Monoclinic TaNbNi3 from first principles

This crystal was derived from Ta2Ni3 (P4/nmm; itself a constructed crystal) by making a 2 + 2 superlattice of Ta and Nb (100) planes.

How was it computed?
r2SCAN: meta-GGA DFT (VASP), gave the structure
PBEsol: plane-wave DFT (VASP), relaxed for itself
MACE-MPA-0: machine-learned potential, relaxed for itself

Computing times, on virtual CPUs of a shared Intel Xeon server
Method | k-points | One run
r2SCAN (VASP) | 10×5×2 | 5 min on 16 CPUs
PBEsol (VASP) | 10×5×2 | 2.6 min on 8 CPUs
MGGAC (VASP) | 10×5×2 | 5.9 min on 16 CPUs
MACE-MPA-0 | n/a | under 1 s on 1 CPU
One run is the wall time to compute the 20-atom cell from scratch, at fixed geometry with those k-points, plus any analysis of its bands, orbitals and charges, which differs between methods.

The properties listed below are for a state with no moment on Ni. The density of states is a broadened average over interpolated bands, and can be 20% or more from the value at the Fermi level itself.

Where are the atoms?
data_TaNbNi3
_symmetry_space_group_name_H-M 'P21/m'
_symmetry_Int_Tables_number 11
_cell_length_a 6.308
_cell_length_b 3.15
_cell_length_c 13.594
_cell_angle_alpha 90
_cell_angle_beta 90.01
_cell_angle_gamma 90
loop_
_atom_site_label
_atom_site_fract_x
_atom_site_fract_y
_atom_site_fract_z
Ni1 0.1253 0.25 0.2604
Ni2 0.6246 0.25 0.2604
Ni3 0.1259 0.25 0.4524
Ni4 0.6241 0.25 0.4521
Ni5 0.1256 0.25 0.8366
Ni6 0.3754 0.75 0.1632
Nb1 0.1252 0.25 0.0676
Ta1 0.6247 0.25 0.0682
Nb2 0.1249 0.25 0.6438
Ta2 0.3748 0.75 0.3561

What does the calculation predict?
Property | r2SCAN | PBEsol | MACE-MPA-0
Formation energy (eV/atom) | −0.239 | −0.265 | −0.248
Volume per atom (Å³) | 13.51 | 13.30 | 13.87
Bulk modulus (GPa) | n/a | n/a | 171
Density of states within 0.4 eV of E_F (states/eV per atom) | 0.54 | 0.60 | n/a

It has no band gap in r2SCAN.

What is known of its stability?
At 0 K, MACE-MPA-0 finds it unstable, with imaginary vibration in a supercell of 40 atoms (down to 31i cm⁻¹).